Relaxed structures from a DFT study of interstitial C near the interface of SiO2 on the polar faces of 4H-SiC

They can include metastable forms and reference structures, such as a clean host or a free molecule. Learned potentials proposed many of the starting structures, and made any amorphous part.

A periodic cell (C92H8O63Si120, charge -2), relaxed in HSE06:
283
Lattice="11.0972 0 0 -0.4268 11.089 0 -0.8096 0.6209 25.9901" pbc="T T T"
C 4.085 4.642 0.542
C 3.183 7.645 0.643
C 7.979 1.068 0.735
C 4.952 1.64 0.681
C 6.173 6.873 0.716
C 8.296 9.044 0.7
C 10.865 0.137 0.769
C 1.907 2.408 0.77
C 10.039 3.076 0.758
C 7.054 3.909 0.8
C 1.056 5.364 0.814
C 9.264 6.054 0.778
C 0.205 8.307 0.83
C 5.323 9.83 0.802
C 2.328 10.586 0.784
Si 3.642 2.92 1.248
Si 2.73 5.856 1.183
Si 0.651 3.694 1.303
Si 5.749 5.14 1.307
Si 7.907 7.311 1.31
Si 4.888 8.093 1.339
Si 7.057 10.342 1.269
Si 1.472 0.698 1.386
Si 6.616 2.194 1.362
Si 8.778 4.334 1.372
Si -0.13 6.551 1.416
Si 1.911 8.833 1.354
Si 10.009 9.514 1.373
Si 4.048 11.055 1.377
Si 9.661 1.403 1.478
C 3.641 2.912 3.18
C 0.639 3.623 3.248
C 5.758 5.127 3.215
C 2.814 5.872 3.174
C 7.909 7.326 3.216
C 4.905 8.087 3.23
C 1.929 8.821 3.248
C 7.059 10.328 3.194
C 1.486 0.686 3.271
C 9.623 1.41 3.325
C 6.615 2.167 3.252
C 8.764 4.371 3.26
C -0.202 6.601 3.308
C 10.02 9.541 3.263
C 4.055 11.048 3.259
Si 5.329 3.404 3.845
Si 2.356 4.153 3.808
Si 7.47 5.606 3.842
Si 4.48 6.356 3.842
Si 1.524 7.077 3.848
Si 6.623 8.58 3.817
Si 6.193 0.442 3.858
Si 3.202 1.196 3.856
Si 0.232 1.928 3.905
Si 8.325 2.653 3.88
Si 10.48 4.865 3.872
Si 9.612 7.815 3.877
Si 3.629 9.317 3.867
Si 0.64 10.041 3.875
Si 8.751 10.772 3.886
C 2.363 4.136 5.737
C 7.468 5.607 5.746
C 6.615 8.576 5.73
C 6.19 0.427 5.757
C 3.203 1.183 5.765
C 0.219 1.909 5.794
C 8.318 2.644 5.77
C 5.333 3.392 5.752
C 10.465 4.86 5.769
C 4.487 6.357 5.75
C 1.517 7.086 5.757
C 9.602 7.823 5.773
C 3.63 9.313 5.768
C 0.641 10.041 5.777
C 8.744 10.77 5.776
Si 1.498 0.681 6.394
Si 9.6 1.408 6.375
Si 6.606 2.149 6.369
Si 3.63 2.906 6.38
Si 0.66 3.641 6.369
Si 8.753 4.373 6.361
Si 5.756 5.123 6.358
Si 2.786 5.855 6.374
Si -0.195 6.59 6.356
Si 7.887 7.339 6.353
Si 4.911 8.078 6.368
Si 1.927 8.807 6.383
Si 10.029 9.543 6.389
Si 7.037 10.288 6.384
Si 4.056 11.037 6.384
C 8.749 4.364 8.249
C 5.747 5.118 8.247
C -0.195 6.59 8.243
C 7.879 7.34 8.236
C 1.495 0.68 8.291
C 9.593 1.4 8.255
C 6.599 2.133 8.259
C 3.631 2.894 8.286
C 0.662 3.636 8.257
C 2.778 5.849 8.281
C 4.906 8.074 8.268
C 1.925 8.806 8.28
C 10.028 9.545 8.28
C 7.032 10.288 8.283
C 4.052 11.03 8.287
Si 10.058 3.113 8.843
Si 7.01 3.864 8.831
Si 9.18 6.122 8.816
Si 7.891 0.925 8.909
Si 4.899 1.661 8.934
Si 1.926 2.41 8.918
Si 4.051 4.616 8.913
Si 1.07 5.354 8.903
Si 6.181 6.838 8.883
Si 3.206 7.573 8.91
Si 0.214 8.308 8.892
Si 8.313 9.053 8.895
Si 5.326 9.792 8.916
Si 2.347 10.531 8.908
Si -0.649 11.275 8.9
C 10.067 3.095 10.708
C 6.996 3.849 10.685
C 9.176 6.122 10.668
C 7.891 0.925 10.824
C 1.921 2.414 10.827
C 4.051 4.613 10.824
C 1.066 5.346 10.817
C 6.179 6.833 10.781
C 3.206 7.57 10.82
C 0.206 8.299 10.785
C 8.307 9.049 10.792
C 5.322 9.788 10.822
C 2.337 10.528 10.797
C -0.657 11.278 10.794
C 4.892 1.655 10.867
Si 8.746 4.356 11.086
Si 1.483 0.68 11.399
Si 6.617 2.165 11.449
Si 5.784 5.095 11.384
Si -0.244 6.563 11.388
Si 7.895 7.301 11.378
Si 1.908 8.802 11.411
Si 10.025 9.546 11.386
Si 7.031 10.282 11.436
Si 9.599 1.427 11.451
Si 3.612 2.906 11.499
Si 0.617 3.625 11.454
Si 2.777 5.845 11.455
Si 4.914 8.062 11.458
Si 4.03 11 11.469
C 8.748 4.334 12.811
C 1.481 0.679 13.255
C 5.828 5.079 13.264
C -0.274 6.529 13.287
C 7.911 7.266 13.271
C 1.885 8.795 13.284
C 10.024 9.557 13.255
C 7.026 10.278 13.328
C 9.589 1.448 13.432
C 6.628 2.172 13.385
C 0.572 3.626 13.409
C 2.793 5.857 13.365
C 4.929 8.051 13.399
C 4.019 10.975 13.384
C 3.588 2.922 13.462
Si 10.202 4.791 13.839
Si 7.647 5.434 13.784
Si 9.606 7.81 13.831
Si 8.363 2.879 13.874
Si 4.567 6.294 13.925
Si 1.429 7.072 13.892
Si 0.626 10.046 13.872
Si 8.736 10.767 13.933
Si 6.162 0.421 13.96
Si 3.166 1.145 13.952
Si 0.231 1.872 13.992
Si 5.355 3.413 13.959
Si 6.673 8.52 13.951
Si 3.563 9.209 14.028
Si 2.249 4.197 14.063
C 8.729 4.409 15.127
H 1.262 7.148 15.338
O 4.82 6.157 15.549
O 9.552 7.927 15.459
O 0.672 10.215 15.512
O 5.983 0.4 15.568
O 2.955 1.021 15.578
O 0.433 1.657 15.648
O 5.515 3.626 15.585
O 7.001 8.537 15.579
O 3.339 8.918 15.64
O 8.74 10.483 15.56
O 1.981 4.477 15.676
Si 8.495 8.971 16.125
Si 1.531 0.542 16.21
H 8.711 4.451 16.212
Si 5.181 4.904 16.525
Si 6.158 0.724 17.13
Si 2.385 5.113 17.139
O 2.458 6.729 17.064
Si 3.072 8.227 17.107
H 10.375 1.739 17.181
O 7.366 1.791 17.208
O 3.875 4.548 17.391
O 6.258 5.255 17.668
O 8.755 8.864 17.686
O 4.831 1.395 17.778
O 4.525 8.185 17.801
O 6.071 10.383 17.829
O 1.217 11.487 17.802
O 9.874 1.405 17.931
O 2.048 9.09 18.005
Si 8.489 2.097 18.333
O 1.52 4.599 18.383
O 8.677 3.702 18.506
Si 5.582 9.062 18.64
O 8.904 6.376 18.694
Si 8.397 7.899 18.934
Si 1.431 10.286 18.908
O 6.787 8.066 19.054
Si 4.481 2.188 19.166
O 2.947 2.623 19.284
Si 5.859 4.978 19.262
O 5.473 3.422 19.384
Si 8.682 4.983 19.51
O -0.007 10.042 19.574
O 7.911 1.369 19.655
H 4.808 5.87 19.742
Si 1.807 3.696 19.751
O 0.405 2.877 19.981
O 4.866 9.573 19.975
O 7.202 5.154 20.147
O 2.46 10.585 20.135
O 9.136 8.436 20.242
O 4.857 1.141 20.327
O 1.099 6.969 20.493
O 9.766 4.72 20.67
Si 3.991 10.725 20.673
Si 10.041 9.675 20.75
Si 8.458 1.042 21.138
O 2.196 4.471 21.093
O 9 10.854 21.089
Si -0.581 3.345 21.187
O 9.357 2.301 21.556
C 0.824 6.668 21.638
O 7.188 0.833 22.119
O -0.277 9.274 22.094
O 4.403 10.597 22.23
O 0.335 3.616 22.461
Si 1.231 5.022 22.543
Si -0.021 7.838 22.825
Si 5.525 11.441 23.06
O 9.587 7.253 23.2
O 2.49 5.349 23.571
O 5.167 1.488 23.853
O 0.039 5.488 23.885
O 1.082 8.057 24.029
O 8.684 4.509 24.07
Si 9.626 5.912 24.194
O 9.698 2.06 24.303
O 4.257 3.706 24.306
O 5.03 6.025 24.313
O 3.918 8.226 24.293
O 6.699 8.212 24.338
O 8.7 10.422 24.342
O 6.145 10.59 24.268
O 2.614 1.646 24.416
O 2.401 10.175 24.379
O -0.001 11.308 24.359
Si 3.667 5.151 24.633
Si 4.092 2.211 24.79
Si 5.293 7.528 24.84
Si 2.41 8.603 24.778
Si 7.332 9.665 24.835
Si 1.498 11.371 24.934
Si 9.62 11.68 24.892
Si 8.757 3.187 25.019
O 7.414 2.182 25.348
O 8.777 6.707 25.377
H 1.04 3.029 25.664
H 6.257 4.516 25.695
H -0.616 8.866 25.727
H 4.469 10.46 25.701

A periodic cell (C183H16O126Si240, charge +2), relaxed in HSE06:
565
Lattice="10.6704 11.089 0 -11.524 11.089 0 -0.8096 0.6209 25.9901" pbc="T T T"
C 4.054 4.636 0.507
C 4.462 12.78 0.548
C 3.592 15.726 0.505
C 3.153 7.618 0.643
C 2.713 18.714 0.635
C 0.956 5.298 0.73
C -4.966 6.843 0.7
C 6.143 6.874 0.702
C -2.851 9.013 0.705
C 8.248 9.057 0.696
C -3.58 12.129 0.738
C 7.516 12.147 0.724
C -6.602 12.721 0.654
C 0.522 16.392 0.736
C 1.877 2.385 0.768
C -1.095 3.055 0.797
C -1.926 6.066 0.807
C 0.165 8.285 0.811
C -5.811 9.811 0.787
C 5.284 9.829 0.773
C -8.793 10.564 0.768
C 2.288 10.555 0.75
C -0.704 11.191 0.772
C 10.409 11.211 0.77
C 1.424 13.465 0.759
C -1.531 14.142 0.786
C -4.507 14.98 0.783
C 6.59 14.989 0.774
C -2.358 17.165 0.789
C -0.266 19.386 0.81
Si 2.74 5.845 1.183
Si -7.906 13.99 1.242
Si 3.151 13.988 1.238
Si 2.288 16.954 1.206
Si -6.235 8.086 1.344
Si 4.859 8.092 1.339
Si -4.08 10.32 1.283
Si 7.011 10.341 1.285
Si 4.006 11.053 1.324
Si 6.151 13.276 1.323
Si -5.8 16.224 1.301
Si 5.297 16.214 1.312
Si -3.688 18.427 1.34
Si 0.597 3.581 1.399
Si -2.368 4.322 1.398
Si -0.238 6.58 1.446
Si -3.257 7.31 1.361
Si 1.876 8.807 1.356
Si -1.139 9.487 1.388
Si -7.075 11.046 1.375
Si 1 11.739 1.386
Si -10.079 11.76 1.393
Si -4.943 13.265 1.361
Si 0.151 14.666 1.399
Si -2.809 15.414 1.393
Si -0.678 17.681 1.443
Si 1.443 19.923 1.361
Si -1.566 20.603 1.385
Si -1.915 12.45 1.509
Si 9.188 12.462 1.505
C 2.739 5.841 3.129
C 3.175 13.989 3.149
C 2.31 16.934 3.131
C -3.239 7.314 3.236
C -6.233 8.07 3.218
C 4.865 8.077 3.215
C 1.891 8.806 3.234
C -4.076 10.311 3.195
C 7.018 10.318 3.192
C -7.074 11.036 3.247
C 4.019 11.052 3.208
C -4.941 13.241 3.24
C 6.142 13.241 3.211
C -7.913 13.988 3.166
C -5.807 16.205 3.196
C 5.281 16.198 3.195
C -3.658 18.414 3.222
C 1.464 19.896 3.237
C 0.608 3.608 3.27
C -2.376 4.357 3.264
C -0.234 6.57 3.294
C -1.115 9.517 3.263
C -10.067 11.759 3.266
C 1.024 11.755 3.258
C -1.936 12.478 3.337
C 9.16 12.479 3.334
C 0.177 14.699 3.265
C -2.8 15.45 3.26
C -0.664 17.663 3.288
C -1.539 20.615 3.26
Si 2.331 4.125 3.83
Si 4.436 6.343 3.827
Si -4.517 8.572 3.842
Si 6.58 8.574 3.835
Si -6.225 14.479 3.848
Si 4.866 14.473 3.842
Si 1.897 15.215 3.827
Si 4.009 17.432 3.834
Si 0.198 1.897 3.928
Si -0.663 4.842 3.899
Si -3.672 5.592 3.86
Si 1.486 7.069 3.857
Si -1.529 7.8 3.895
Si -7.503 9.31 3.873
Si 3.594 9.313 3.856
Si 0.603 10.022 3.885
Si -2.385 10.749 3.906
Si 8.711 10.754 3.904
Si -5.364 11.519 3.869
Si 5.727 11.522 3.854
Si -8.35 12.271 3.864
Si 2.74 12.267 3.852
Si -0.232 12.983 3.926
Si -3.239 13.725 3.895
Si 7.854 13.722 3.885
Si -1.095 15.936 3.898
Si -4.098 16.689 3.854
Si 1.053 18.166 3.859
Si -1.958 18.899 3.891
Si 0.177 21.12 3.888
C 2.337 4.125 5.736
C -3.666 5.594 5.745
C 4.446 6.345 5.726
C 1.487 7.073 5.747
C -4.517 8.565 5.736
C 6.583 8.566 5.73
C 3.6 9.31 5.749
C 5.731 11.508 5.743
C 2.748 12.262 5.75
C -6.218 14.471 5.744
C 4.875 14.468 5.736
C 1.909 15.214 5.73
C -4.089 16.687 5.742
C 4.018 17.432 5.728
C 1.059 18.162 5.747
C 0.192 1.897 5.797
C -0.663 4.848 5.772
C -1.522 7.805 5.772
C -7.498 9.303 5.761
C 0.612 10.029 5.773
C -2.382 10.754 5.781
C 8.715 10.755 5.778
C -5.362 11.506 5.755
C -8.347 12.262 5.762
C -0.234 12.986 5.794
C -3.235 13.722 5.77
C 7.856 13.719 5.763
C -1.089 15.939 5.77
C -1.947 18.897 5.768
C 0.187 21.119 5.776
Si 0.634 3.628 6.385
Si -2.378 4.358 6.374
Si 2.757 5.844 6.386
Si -0.222 6.577 6.374
Si -3.241 7.326 6.366
Si -6.22 8.067 6.376
Si 4.878 8.069 6.368
Si 1.902 8.798 6.388
Si -1.095 9.53 6.402
Si -4.09 10.277 6.4
Si 7.006 10.278 6.394
Si -7.067 11.027 6.395
Si 4.029 11.028 6.389
Si -10.049 11.758 6.409
Si 1.048 11.756 6.404
Si -1.953 12.484 6.389
Si 9.143 12.484 6.387
Si -4.946 13.227 6.381
Si 6.149 13.225 6.376
Si -7.917 13.982 6.391
Si 3.178 13.98 6.387
Si 0.206 14.717 6.383
Si -2.804 15.451 6.375
Si -5.801 16.202 6.361
Si 5.294 16.198 6.363
Si 2.328 16.932 6.386
Si -0.651 17.668 6.374
Si -3.667 18.417 6.363
Si 1.474 19.888 6.395
Si -1.521 20.621 6.402
C -2.369 4.355 8.248
C -0.213 6.581 8.246
C -3.238 7.331 8.237
C -2.794 15.447 8.249
C -5.799 16.202 8.241
C 5.295 16.199 8.242
C -0.64 17.671 8.246
C -3.664 18.422 8.234
C 0.644 3.628 8.26
C 2.758 5.841 8.28
C -6.214 8.063 8.267
C 4.884 8.066 8.26
C -9.191 8.796 8.282
C 1.907 8.797 8.276
C -1.087 9.534 8.282
C -4.086 10.279 8.287
C 7.011 10.281 8.282
C -7.064 11.02 8.288
C 4.032 11.022 8.283
C -10.046 11.759 8.295
C 1.052 11.759 8.291
C -1.948 12.48 8.257
C 9.147 12.48 8.255
C -4.945 13.215 8.259
C 6.15 13.214 8.256
C -7.911 13.974 8.287
C 3.184 13.974 8.283
C 0.217 14.717 8.257
C 2.33 16.93 8.28
C -1.514 20.625 8.281
Si -1.935 6.114 8.825
Si -4.533 14.947 8.836
Si 6.563 14.945 8.835
Si -2.362 17.204 8.825
Si -1.056 3.104 8.851
Si 1.054 5.345 8.915
Si -4.935 6.83 8.89
Si -7.91 7.563 8.922
Si 3.189 7.565 8.917
Si 0.199 8.3 8.902
Si -2.802 9.045 8.904
Si -5.79 9.783 8.925
Si 5.307 9.784 8.921
Si -8.766 10.523 8.921
Si 2.331 10.522 8.916
Si -11.762 11.267 8.91
Si -0.664 11.266 8.909
Si -3.65 12.007 8.917
Si 7.446 12.006 8.915
Si -6.642 12.74 8.943
Si 4.453 12.74 8.941
Si -9.614 13.49 8.929
Si 1.482 13.49 8.928
Si -1.483 14.194 8.851
Si -7.49 15.697 8.92
Si 3.605 15.696 8.921
Si 0.625 16.434 8.915
Si -5.361 17.921 8.887
Si -0.23 19.39 8.903
Si -3.228 20.135 8.901
C -1.039 3.09 10.71
C -1.931 6.119 10.671
C -1.464 14.181 10.711
C -4.536 14.936 10.684
C 6.559 14.934 10.684
C -2.356 17.208 10.67
C 1.058 5.34 10.823
C -4.929 6.828 10.784
C -7.902 7.562 10.827
C 3.198 7.565 10.821
C 0.2 8.293 10.79
C -2.798 9.043 10.795
C -5.785 9.781 10.827
C 5.313 9.782 10.824
C -8.765 10.522 10.809
C 2.332 10.522 10.804
C -11.761 11.273 10.8
C -0.663 11.273 10.797
C -3.641 12.011 10.824
C 7.455 12.009 10.823
C -9.611 13.497 10.834
C 1.485 13.497 10.834
C -7.481 15.696 10.824
C 3.613 15.695 10.826
C 0.63 16.428 10.823
C -5.354 17.918 10.782
C -0.228 19.382 10.791
C -3.223 20.131 10.792
C -6.639 12.737 10.87
C 4.455 12.738 10.869
Si -2.36 4.352 11.09
Si -2.786 15.442 11.092
Si -5.322 5.09 11.388
Si -0.253 6.559 11.397
Si -3.211 7.297 11.386
Si -9.197 8.796 11.423
Si 1.903 8.796 11.421
Si -1.078 9.54 11.393
Si -4.073 10.279 11.438
Si 7.027 10.275 11.435
Si -10.048 11.763 11.412
Si 1.049 11.762 11.41
Si 6.183 13.25 11.449
Si -4.913 13.253 11.449
Si -5.748 16.18 11.388
Si -0.679 17.647 11.397
Si -3.637 18.386 11.383
Si -1.506 20.63 11.394
Si -1.506 1.423 11.455
Si 0.609 3.62 11.462
Si 2.772 5.842 11.46
Si -6.192 8.058 11.466
Si 4.906 8.058 11.465
Si -7.069 10.996 11.486
Si 4.026 10.996 11.48
Si -1.931 12.514 11.452
Si -7.916 13.988 11.503
Si 3.176 13.99 11.507
Si 0.183 14.709 11.467
Si 2.34 16.926 11.465
C -2.35 4.333 12.812
C -2.774 15.424 12.815
C -5.273 5.077 13.266
C -0.277 6.529 13.297
C -3.19 7.266 13.281
C -9.212 8.791 13.298
C 1.889 8.79 13.297
C -1.072 9.555 13.26
C -4.069 10.279 13.325
C 7.035 10.27 13.321
C -10.04 11.765 13.271
C 1.058 11.763 13.268
C -5.696 16.167 13.267
C -0.701 17.614 13.296
C -3.613 18.352 13.277
C -1.499 20.642 13.264
C -1.508 1.447 13.434
C 0.575 3.625 13.419
C 2.799 5.856 13.367
C -6.171 8.052 13.409
C 4.931 8.051 13.408
C -7.066 10.978 13.415
C 4.03 10.976 13.404
C -1.932 12.54 13.426
C -4.893 13.267 13.378
C 6.202 13.259 13.381
C 0.148 14.713 13.433
C 2.362 16.939 13.378
C -7.929 14.007 13.466
C 3.161 14.01 13.476
Si -0.897 4.791 13.843
Si -3.45 5.434 13.786
Si -1.494 7.812 13.842
Si -1.324 15.879 13.848
Si -3.878 16.522 13.787
Si -1.918 18.895 13.835
Si -2.734 2.878 13.872
Si -6.534 6.294 13.921
Si 4.574 6.294 13.934
Si 1.43 7.066 13.899
Si -10.472 10.042 13.884
Si 0.627 10.039 13.882
Si -2.359 10.775 13.919
Si 8.739 10.766 13.932
Si -3.16 13.967 13.869
Si 1 18.157 13.903
Si 0.23 1.872 13.998
Si 2.264 4.192 14.047
Si -4.424 8.526 13.958
Si 6.676 8.519 13.957
Si -7.535 9.211 14.036
Si 3.569 9.21 14.037
Si -5.338 11.522 13.968
Si 5.76 11.504 13.953
Si -8.353 12.235 13.965
Si 2.745 12.231 13.963
Si -0.195 12.955 13.999
Si -6.162 14.503 13.965
Si 4.933 14.497 13.955
Si 1.825 15.282 14.084
C -2.372 4.407 15.127
C -2.799 15.492 15.131
H 1.268 7.133 15.348
H 0.845 18.221 15.353
O -1.551 7.947 15.472
O -10.418 10.207 15.532
O 0.685 10.2 15.528
O -2.35 10.524 15.55
O -1.964 19.01 15.467
O -6.294 6.159 15.553
O 4.85 6.162 15.564
O 7.011 8.543 15.591
O -4.095 8.57 15.59
O 8.751 10.49 15.566
O 5.695 11.464 15.573
O -5.408 11.563 15.59
O -8.562 12.114 15.598
O 2.538 12.111 15.594
O -5.984 14.719 15.596
O 5.114 14.711 15.585
O 0.428 1.65 15.662
O 2.048 4.469 15.671
O -7.776 8.93 15.658
O 3.357 8.937 15.66
O 0.006 12.728 15.662
O 1.577 15.564 15.729
Si -2.596 9.015 16.113
Si -3.016 20.064 16.118
H -2.388 4.451 16.211
Si -9.988 11.63 16.209
Si 1.117 11.617 16.215
H -2.819 15.532 16.216
Si -6.282 16.003 16.535
Si 4.798 16.001 16.502
Si 2.453 5.133 17.097
O 2.488 6.747 17.085
Si -8.011 8.249 17.119
Si 3.105 8.246 17.118
Si 5.878 11.791 17.121
H -1.113 12.756 17.101
O 2.038 17.832 17.145
H -0.645 1.724 17.156
Si -5.26 11.875 17.15
Si 2.031 16.217 17.154
O 7.099 12.835 17.277
O -4.029 12.904 17.364
O 3.512 15.648 17.417
O -7.586 15.68 17.433
O -4.782 5.282 17.631
O -2.33 8.981 17.682
O 4.548 12.522 17.701
O -6.594 12.594 17.74
O -5.174 16.335 17.672
O -2.73 19.968 17.688
O -6.554 8.215 17.8
O 4.549 8.212 17.836
O -9.876 11.492 17.819
O 1.245 11.481 17.818
O -5.011 10.441 17.879
O 6.141 10.384 17.898
O -1.042 1.536 18.017
O -1.467 12.577 17.982
O -9.022 9.086 18.088
O 2.093 9.081 18.068
O 1.553 4.59 18.327
O -2.34 3.807 18.444
Si -2.856 13.226 18.425
Si 8.209 13.275 18.361
O 1.257 15.723 18.523
Si -5.496 9.092 18.634
O -2.637 14.839 18.622
O -2.133 6.503 18.657
Si 5.625 9.054 18.674
Si -2.684 8.006 18.91
Si -9.601 10.339 18.934
Si 1.516 10.315 18.935
O -2.441 17.555 18.857
Si -3.096 19.045 18.95
O -4.294 8.093 19.036
O -4.705 19.107 19.047
Si -6.924 13.328 19.146
Si 4.233 13.264 19.094
Si -5.166 5.03 19.219
O 2.651 13.587 19.226
O -8.485 13.707 19.292
Si -5.535 16.112 19.277
Si -2.355 5.095 19.429
O 5.098 14.567 19.392
O -5.98 14.577 19.456
Si -2.686 16.124 19.6
Si 1.929 3.723 19.652
H -6.219 5.917 19.713
O 0.124 10.039 19.698
Si 1.608 14.677 19.72
O -0.323 21.116 19.718
O -3.327 12.537 19.812
O 7.699 12.662 19.773
H -6.546 17.042 19.768
O -6.219 9.553 19.993
O -3.825 5.219 20.102
O 4.964 9.546 20.06
O 2.587 10.664 20.13
O 0.577 3.011 20.195
O -2.004 8.582 20.242
O -8.567 10.66 20.16
O 4.646 12.229 20.248
O 0.227 14.03 20.25
O -4.184 16.256 20.184
O -6.525 12.251 20.274
O -2.469 19.726 20.271
O 1.228 18.09 20.4
O -1.248 4.886 20.579
Si -7.012 10.775 20.657
Si 4.12 10.769 20.669
Si -0.975 9.673 20.821
O -1.548 15.913 20.779
Si -1.502 20.894 20.786
O 2.473 4.675 20.875
O 2.261 15.358 21.134
Si -0.474 3.64 21.265
O -1.841 10.943 21.33
O 9.177 11.072 21.263
Si -2.834 12.215 21.303
Si 8.204 12.378 21.266
C 0.63 18.237 21.322
Si -0.814 14.576 21.366
O -1.55 2.538 21.726
O -1.919 13.498 21.749
O 1.076 6.71 21.763
O -0.23 9.003 22.091
O -0.81 20.239 22.146
Si 1.688 5.263 22.169
O -6.581 10.685 22.216
O -4.156 12.017 22.239
O 6.9 12.171 22.222
O 4.503 10.795 22.251
O 0.438 4.245 22.476
O 0.203 14.979 22.652
Si 1.762 15.41 22.661
Si 0.191 7.614 22.767
Si -0.408 18.921 22.903
Si -5.476 11.522 23.072
Si 5.597 11.684 23.067
O -1.135 6.771 23.205
O -1.516 17.817 23.176
O 2.562 5.509 23.507
O 2.012 16.812 23.454
O 4.74 12.915 23.739
O -6.301 12.649 23.851
O 2.962 14.804 23.915
O 0.728 19.046 23.982
O -2.289 4.468 24.123
O 1.112 7.873 24.078
O -2.652 15.517 24.093
O -7.392 14.791 24.241
O -1.33 2.049 24.331
O -6.081 5.886 24.324
O -7.214 8.068 24.276
O -4.467 8.201 24.284
O 3.901 8.156 24.276
O 6.612 8.351 24.281
O 2.343 10.064 24.338
O -2.437 10.354 24.348
O 8.665 10.424 24.331
O -4.975 10.605 24.292
O 6.116 10.811 24.316
O -0.061 11.181 24.341
O 2.124 12.565 24.285
O -1.777 13.095 24.334
O -6.424 17.091 24.326
O -8.713 10.117 24.351
O -11.109 11.224 24.354
O -8.9 12.67 24.372
Si -1.517 5.877 24.486
Si -1.942 16.929 24.504
Si -7.826 16.269 24.614
Si 3.106 16.383 24.643
Si 3.493 13.308 24.661
Si -5.795 7.451 24.836
Si 5.3 7.533 24.829
Si 2.411 8.516 24.786
Si -8.652 8.583 24.805
Si -3.822 9.638 24.845
Si 7.246 9.772 24.839
Si -7.447 13.295 24.762
Si 1.433 11.236 24.907
Si -9.606 11.333 24.924
Si -1.512 11.594 24.907
Si 9.621 11.646 24.902
Si -2.3 3.131 25.064
Si -2.736 14.184 25.065
O -0.118 5.657 25.312
O -4.086 13.215 25.348
O 7.014 13.242 25.339
O -0.516 16.799 25.296
O -2.99 17.839 25.331
O -2.556 6.771 25.364
H 0.983 3.019 25.664
H -4.839 4.522 25.671
H -0.665 8.855 25.707
H 4.456 10.438 25.671
H -6.64 10.454 25.685
H 0.514 14.082 25.657
H -5.288 15.587 25.679
H -1.105 19.981 25.707
